Relaxed structures from a DFT study of the Al adatom on Al/Cu-terminated C2/m CuAl(001)

They can include metastable forms and reference structures, such as a clean host or a free molecule. Learned potentials proposed many of the starting structures, and made any amorphous part.

The clean face (10 Al and 8 Cu atoms), relaxed in r2SCAN with the first 8 atoms held:
18
Lattice="4.0656 0 0 2.0328 5.9875 0 0 0 24" pbc="T T F"
Al 2.033 1.909 6.5
Al 2.033 5.88 6.716
Al 4.066 3.864 6.932
Cu 2.033 0.129 8.245
Cu 4.066 1.774 8.177
Al 2.033 2.47 9.502
Cu 4.066 3.92 9.527
Al 2.033 5.37 9.553
Cu 2.033 0.104 10.878
Cu 4.066 1.733 10.854
Al 4.066 3.983 12.111
Al 2.033 1.995 12.367
Al 2.033 5.953 12.589
Cu 2.033 3.85 13.906
Cu 4.066 2.291 13.968
Al 4.066 4.712 14.921
Cu 4.066 0.09 15.079
Al 2.033 1.484 15.102

A slab (50 Al and 40 Cu atoms), relaxed in r2SCAN with the first 40 atoms held:
90
Lattice="10.164 -5.9875 0 10.164 5.9875 0 0 0 24" pbc="T T F"
Al 8.131 -4.079 6.5
Al 12.197 -4.079 6.5
Al 6.098 1.909 6.5
Al 10.164 1.909 6.5
Al 14.23 1.909 6.5
Al 4.066 -0.107 6.716
Al 8.131 -0.107 6.716
Al 12.197 -0.107 6.716
Al 16.262 -0.107 6.716
Al 10.164 5.88 6.716
Al 6.098 -2.124 6.932
Al 10.164 -2.124 6.932
Al 14.23 -2.124 6.932
Al 8.131 3.864 6.932
Al 12.197 3.864 6.932
Cu 10.164 -4.214 8.177
Cu 2.033 0.129 8.245
Cu 6.098 0.129 8.245
Cu 10.164 0.129 8.245
Cu 14.23 0.129 8.245
Cu 18.295 0.129 8.245
Cu 4.066 1.774 8.177
Cu 8.131 1.774 8.177
Cu 12.197 1.774 8.177
Cu 16.262 1.774 8.177
Al 8.131 -3.517 9.502
Al 12.197 -3.517 9.502
Cu 6.098 -2.067 9.527
Cu 10.164 -2.067 9.527
Cu 14.23 -2.068 9.527
Al 6.098 2.47 9.502
Al 10.164 2.47 9.502
Al 14.23 2.47 9.502
Cu 8.131 3.92 9.527
Cu 12.197 3.92 9.527
Al 4.066 -0.618 9.553
Al 8.131 -0.618 9.553
Al 12.197 -0.618 9.553
Al 16.262 -0.618 9.553
Al 10.164 5.37 9.553
Cu 10.164 -4.254 10.854
Cu 2.033 0.104 10.879
Cu 6.098 0.104 10.879
Cu 10.164 0.104 10.879
Cu 14.23 0.104 10.879
Cu 18.295 0.104 10.879
Cu 4.066 1.733 10.854
Cu 8.131 1.733 10.854
Cu 12.197 1.733 10.854
Cu 16.262 1.733 10.854
Al 6.098 -2.006 12.11
Al 10.164 -2.006 12.11
Al 14.23 -2.006 12.11
Al 8.131 3.981 12.11
Al 12.197 3.981 12.11
Al 8.131 -3.988 12.367
Al 12.197 -3.988 12.367
Al 6.098 2 12.367
Al 10.164 2 12.367
Al 14.23 2 12.367
Al 4.066 -0.032 12.593
Al 8.131 -0.032 12.593
Al 12.197 -0.032 12.593
Al 16.262 -0.032 12.593
Al 10.164 5.955 12.593
Cu 4.066 -2.135 13.907
Cu 8.131 -2.135 13.907
Cu 12.197 -2.135 13.907
Cu 16.262 -2.135 13.907
Cu 10.164 3.853 13.907
Cu 10.164 -3.693 13.97
Cu 4.066 2.295 13.97
Cu 8.131 2.295 13.97
Cu 12.197 2.295 13.97
Cu 16.262 2.295 13.97
Al 6.098 -1.272 14.914
Al 10.164 -1.272 14.914
Al 14.23 -1.272 14.914
Al 8.131 4.716 14.914
Al 12.197 4.716 14.914
Cu 10.164 -5.894 15.08
Al 8.131 -4.503 15.093
Al 12.197 -4.503 15.093
Cu 4.066 0.093 15.08
Cu 8.131 0.093 15.08
Cu 12.197 0.093 15.08
Cu 16.262 0.093 15.08
Al 6.098 1.485 15.093
Al 10.164 1.485 15.093
Al 14.23 1.485 15.093

A slab (51 Al and 40 Cu atoms), relaxed in r2SCAN with the first 40 atoms held:
91
Lattice="10.164 -5.9875 0 10.164 5.9875 0 0 0 24" pbc="T T F"
Al 8.131 -4.079 6.5
Al 12.197 -4.079 6.5
Al 6.098 1.909 6.5
Al 10.164 1.909 6.5
Al 14.23 1.909 6.5
Al 4.066 -0.107 6.716
Al 8.131 -0.107 6.716
Al 12.197 -0.107 6.716
Al 16.262 -0.107 6.716
Al 10.164 5.88 6.716
Al 6.098 -2.124 6.932
Al 10.164 -2.124 6.932
Al 14.23 -2.124 6.932
Al 8.131 3.864 6.932
Al 12.197 3.864 6.932
Cu 10.164 -4.214 8.177
Cu 2.033 0.129 8.245
Cu 6.098 0.129 8.245
Cu 10.164 0.129 8.245
Cu 14.23 0.129 8.245
Cu 18.295 0.129 8.245
Cu 4.066 1.774 8.177
Cu 8.131 1.774 8.177
Cu 12.197 1.774 8.177
Cu 16.262 1.774 8.177
Al 8.131 -3.517 9.502
Al 12.197 -3.517 9.502
Cu 6.098 -2.067 9.527
Cu 10.164 -2.067 9.527
Cu 14.23 -2.068 9.527
Al 6.098 2.47 9.502
Al 10.164 2.47 9.502
Al 14.23 2.47 9.502
Cu 8.131 3.92 9.527
Cu 12.197 3.92 9.527
Al 4.066 -0.618 9.553
Al 8.131 -0.618 9.553
Al 12.197 -0.618 9.553
Al 16.262 -0.618 9.553
Al 10.164 5.37 9.553
Cu 12.195 1.746 10.845
Cu 16.265 1.747 10.844
Cu 10.171 -4.256 10.852
Cu 2.032 0.105 10.875
Cu 6.099 0.105 10.874
Cu 10.169 0.108 10.87
Cu 14.229 0.119 10.876
Cu 18.291 0.109 10.869
Cu 8.125 1.732 10.853
Cu 4.065 1.755 10.914
Al 6.105 -2.004 12.109
Al 10.179 -2.01 12.098
Al 14.23 -1.946 12.147
Al 8.116 3.978 12.098
Al 12.191 3.983 12.108
Al 8.131 -3.982 12.356
Al 12.167 -4.031 12.417
Al 6.128 1.957 12.416
Al 10.164 2.005 12.357
Al 14.23 2.011 12.365
Al 4.066 -0.061 12.595
Al 8.175 -0.051 12.566
Al 12.192 -0.017 12.589
Al 16.268 -0.016 12.589
Al 10.119 5.937 12.566
Cu 4.065 2.24 13.781
Cu 4.066 -2.128 13.931
Cu 8.139 -2.139 13.893
Cu 12.246 -2.121 13.9
Cu 16.216 -2.12 13.895
Cu 10.157 3.849 13.891
Cu 10.168 -3.684 13.971
Cu 8.127 2.303 13.968
Cu 12.201 2.301 13.969
Cu 16.258 2.301 13.968
Al 10.183 -1.277 14.898
Al 6.11 -1.243 14.892
Al 8.112 4.71 14.898
Al 12.185 4.745 14.89
Cu 10.145 -5.902 15.04
Cu 8.15 0.086 15.04
Al 8.127 -4.503 15.082
Cu 4.066 0.128 15.125
Cu 12.203 0.092 15.066
Cu 16.257 0.092 15.066
Al 14.23 1.442 15.07
Al 10.169 1.486 15.083
Al 12.134 -4.46 15.249
Al 6.16 1.529 15.246
Al 14.233 -1.364 15.286
Al 4.064 2.344 16.529

A slab (51 Al and 40 Cu atoms), relaxed in r2SCAN with the first 40 atoms held:
91
Lattice="10.164 -5.9875 0 10.164 5.9875 0 0 0 24" pbc="T T F"
Al 8.131 -4.079 6.5
Al 12.197 -4.079 6.5
Al 6.098 1.909 6.5
Al 10.164 1.909 6.5
Al 14.23 1.909 6.5
Al 4.066 -0.107 6.716
Al 8.131 -0.107 6.716
Al 12.197 -0.107 6.716
Al 16.262 -0.107 6.716
Al 10.164 5.88 6.716
Al 6.098 -2.124 6.932
Al 10.164 -2.124 6.932
Al 14.23 -2.124 6.932
Al 8.131 3.864 6.932
Al 12.197 3.864 6.932
Cu 10.164 -4.214 8.177
Cu 2.033 0.129 8.245
Cu 6.098 0.129 8.245
Cu 10.164 0.129 8.245
Cu 14.23 0.129 8.245
Cu 18.295 0.129 8.245
Cu 4.066 1.774 8.177
Cu 8.131 1.774 8.177
Cu 12.197 1.774 8.177
Cu 16.262 1.774 8.177
Al 8.131 -3.517 9.502
Al 12.197 -3.517 9.502
Cu 6.098 -2.067 9.527
Cu 10.164 -2.067 9.527
Cu 14.23 -2.068 9.527
Al 6.098 2.47 9.502
Al 10.164 2.47 9.502
Al 14.23 2.47 9.502
Cu 8.131 3.92 9.527
Cu 12.197 3.92 9.527
Al 4.066 -0.618 9.553
Al 8.131 -0.618 9.553
Al 12.197 -0.618 9.553
Al 16.262 -0.618 9.553
Al 10.164 5.37 9.553
Cu 8.123 1.732 10.839
Cu 16.271 1.732 10.84
Cu 10.172 -4.251 10.857
Cu 2.033 0.099 10.89
Cu 6.097 0.105 10.873
Cu 10.164 0.104 10.882
Cu 14.23 0.104 10.881
Cu 18.297 0.105 10.873
Cu 4.057 1.737 10.858
Cu 12.197 1.731 10.85
Al 6.116 -2.013 12.099
Al 8.114 3.975 12.099
Al 12.197 3.976 12.133
Al 10.188 -1.986 12.16
Al 14.205 -1.985 12.159
Al 10.157 2.012 12.346
Al 14.236 2.012 12.346
Al 12.196 -4.052 12.438
Al 8.143 -3.979 12.357
Al 6.087 2.008 12.356
Al 4.103 -0.056 12.577
Al 8.123 -0.033 12.579
Al 12.197 -0.005 12.63
Al 16.271 -0.033 12.58
Al 10.127 5.932 12.578
Cu 12.197 -2.111 13.806
Cu 4.058 -2.155 13.908
Cu 8.155 -2.138 13.906
Cu 16.239 -2.138 13.906
Cu 8.124 2.287 13.948
Cu 16.27 2.286 13.948
Cu 10.172 3.833 13.908
Cu 10.194 -3.71 13.977
Cu 4.036 2.276 13.972
Cu 12.197 2.252 14.003
Al 6.101 -1.287 14.899
Al 8.128 4.701 14.898
Al 12.197 4.719 14.934
Cu 10.166 -5.916 15.052
Al 8.137 -4.507 15.081
Cu 4.064 0.071 15.052
Cu 8.123 0.084 15.058
Cu 16.269 0.083 15.059
Al 10.15 1.437 15.068
Al 14.243 1.436 15.068
Al 6.091 1.48 15.081
Al 10.12 -1.376 15.168
Al 14.271 -1.377 15.165
Cu 12.196 0.03 15.188
Al 12.198 -4.452 15.363
Al 12.195 -2.14 16.575

A slab (51 Al and 40 Cu atoms), relaxed in r2SCAN with the first 40 atoms held:
91
Lattice="10.164 -5.9875 0 10.164 5.9875 0 0 0 24" pbc="T T F"
Al 8.131 -4.079 6.5
Al 12.197 -4.079 6.5
Al 6.098 1.909 6.5
Al 10.164 1.909 6.5
Al 14.23 1.909 6.5
Al 4.066 -0.107 6.716
Al 8.131 -0.107 6.716
Al 12.197 -0.107 6.716
Al 16.262 -0.107 6.716
Al 10.164 5.88 6.716
Al 6.098 -2.124 6.932
Al 10.164 -2.124 6.932
Al 14.23 -2.124 6.932
Al 8.131 3.864 6.932
Al 12.197 3.864 6.932
Cu 10.164 -4.214 8.177
Cu 2.033 0.129 8.245
Cu 6.098 0.129 8.245
Cu 10.164 0.129 8.245
Cu 14.23 0.129 8.245
Cu 18.295 0.129 8.245
Cu 4.066 1.774 8.177
Cu 8.131 1.774 8.177
Cu 12.197 1.774 8.177
Cu 16.262 1.774 8.177
Al 8.131 -3.517 9.502
Al 12.197 -3.517 9.502
Cu 6.098 -2.067 9.527
Cu 10.164 -2.067 9.527
Cu 14.23 -2.068 9.527
Al 6.098 2.47 9.502
Al 10.164 2.47 9.502
Al 14.23 2.47 9.502
Cu 8.131 3.92 9.527
Cu 12.197 3.92 9.527
Al 4.066 -0.618 9.553
Al 8.131 -0.618 9.553
Al 12.197 -0.618 9.553
Al 16.262 -0.618 9.553
Al 10.164 5.37 9.553
Cu 10.161 -4.262 10.839
Cu 8.135 1.726 10.84
Cu 2.032 0.104 10.871
Cu 6.099 0.104 10.871
Cu 10.168 0.099 10.886
Cu 14.229 0.1 10.898
Cu 18.291 0.1 10.886
Cu 12.194 1.726 10.855
Cu 16.265 1.726 10.855
Cu 4.066 1.751 10.861
Al 6.097 -2.005 12.098
Al 10.169 -2.014 12.107
Al 8.126 3.974 12.107
Al 12.197 3.983 12.098
Al 14.229 -1.976 12.161
Al 8.145 -3.981 12.356
Al 12.186 -3.994 12.354
Al 6.11 1.994 12.354
Al 10.15 2.007 12.356
Al 14.229 1.973 12.389
Al 4.066 -0.033 12.575
Al 8.134 -0.036 12.592
Al 12.16 -0.017 12.647
Al 16.299 -0.018 12.647
Al 10.16 5.952 12.592
Cu 4.066 -2.121 13.877
Cu 8.134 -2.144 13.917
Cu 12.205 -2.143 13.885
Cu 16.254 -2.143 13.885
Cu 4.066 2.242 13.918
Cu 12.195 2.277 13.925
Cu 16.264 2.277 13.924
Cu 10.161 3.843 13.917
Cu 10.165 -3.69 13.986
Cu 8.131 2.298 13.986
Al 6.103 -1.291 14.923
Al 10.197 -1.26 14.907
Al 8.099 4.727 14.907
Al 12.192 4.697 14.923
Cu 10.151 -5.902 15.07
Al 8.101 -4.525 15.083
Al 12.196 -4.511 15.087
Al 14.229 -1.53 15.123
Cu 4.066 0.075 15.073
Cu 8.144 0.086 15.07
Al 6.099 1.477 15.087
Al 10.194 1.463 15.084
Cu 12.294 0.078 15.194
Cu 16.165 0.078 15.195
Al 14.229 1.688 15.205
Al 14.228 0.023 17.138
